Relaxed structures from a DFT study of these cases:
- bulk tetragonal (P4mm) PbTiO3; stress-free
- bulk fcc Pt; stress-free
- a shorted capacitor of tetragonal (P4mm) PbTiO3 (001) between Pt(001) electrodes; 16 cation planes thick, ending in TiO2 below and PbO above, fcc Pt strained to fit the film, abrupt single-domain model

They can include metastable forms, forms that only their symmetry keeps from distorting, and reference structures, such as a clean host or a free molecule. Many lattices were held, and may come from another functional. Learned potentials proposed many of the starting structures, and made any amorphous part.

A periodic stack of film and electrode (24 O, 8 Pb, 10 Pt and 8 Ti atoms), relaxed in r2SCAN+rVV10 with its third lattice vector free:
50
Lattice="3.8785 0 0 0 3.8785 0 0 1.9393 44.7083" pbc="T T T"
O 0 1.939 1.586
O 1.939 3.879 1.586
Ti 1.939 1.939 1.934
O 1.939 1.939 3.699
Pb 0 3.879 4.176
O 0 1.939 5.767
O 1.939 3.879 5.767
Ti 1.939 1.939 6.111
O 1.939 1.939 7.878
Pb 0 3.879 8.36
O 0 1.939 9.954
O 1.939 3.879 9.954
Ti 1.939 1.939 10.3
O 1.939 1.939 12.067
Pb 0 3.879 12.551
O 0 1.939 14.148
O 1.939 3.879 14.147
Ti 1.939 1.939 14.494
O 1.939 1.939 16.261
Pb 0 3.879 16.745
O 0 1.939 18.342
O 1.939 3.879 18.342
Ti 1.939 1.939 18.689
O 1.939 1.939 20.456
Pb 0 3.879 20.939
O 0 1.939 22.536
O 1.939 3.879 22.536
Ti 1.939 1.939 22.883
O 1.939 1.939 24.649
Pb 0 3.879 25.136
O 0 1.939 26.729
O 1.939 3.879 26.729
Ti 1.939 1.939 27.079
O 1.939 1.939 28.858
Pb 0 3.879 29.369
Pt 0 3.879 32.027
Pt 1.939 1.939 32.055
Pt 0 1.939 34.038
Pt 1.939 3.879 34.034
Pt 1.939 1.939 36.026
Pt 0 3.879 36.066
Pt 0 1.939 38.059
Pt 1.939 3.879 38.058
Pt 1.939 1.939 40.115
Pt 0 3.879 40.1
O 1.939 1.939 42.17
O 0 3.879 42.17
Ti 1.939 3.879 42.47
O 1.939 3.879 44.236
Pb 0 1.939 44.696

A periodic stack of film and electrode (24 O, 8 Pb, 10 Pt and 8 Ti atoms), relaxed in r2SCAN+rVV10 with its third lattice vector free:
50
Lattice="3.8785 0 0 0 3.8785 0 0 1.9393 43.2154" pbc="T T T"
Pb 0 3.879 0.01
O 0 1.939 1.675
O 1.939 3.879 1.675
Ti 1.939 1.939 1.923
O 1.939 1.939 3.725
Pb 0 3.879 4.067
O 0 1.939 5.744
O 1.939 3.879 5.744
Ti 1.939 1.939 6.012
O 1.939 1.939 7.816
Pb 0 3.879 8.158
O 0 1.939 9.833
O 1.939 3.879 9.832
Ti 1.939 1.939 10.1
O 1.939 1.939 11.905
Pb 0 3.879 12.248
O 0 1.939 13.925
O 1.939 3.879 13.924
Ti 1.939 1.939 14.192
O 1.939 1.939 15.998
Pb 0 3.879 16.339
O 0 1.939 18.014
O 1.939 3.879 18.014
Ti 1.939 1.939 18.281
O 1.939 1.939 20.086
Pb 0 3.879 20.427
O 0 1.939 22.101
O 1.939 3.879 22.101
Ti 1.939 1.939 22.368
O 1.939 1.939 24.174
Pb 0 3.879 24.513
O 0 1.939 26.185
O 1.939 3.879 26.187
Ti 1.939 1.939 26.458
O 1.939 1.939 28.268
Pb 0 3.879 28.574
O 0 1.939 30.138
O 1.939 3.879 30.198
Ti 1.939 1.939 30.499
Pt 0 1.939 32.541
Pt 1.939 3.879 32.506
Pt 1.939 1.939 34.556
Pt 0 3.879 34.588
Pt 0 1.939 36.602
Pt 1.939 3.879 36.559
Pt 1.939 1.939 38.599
Pt 0 3.879 38.576
Pt 0 1.939 40.466
Pt 1.939 3.879 40.805
O 1.939 3.879 42.812
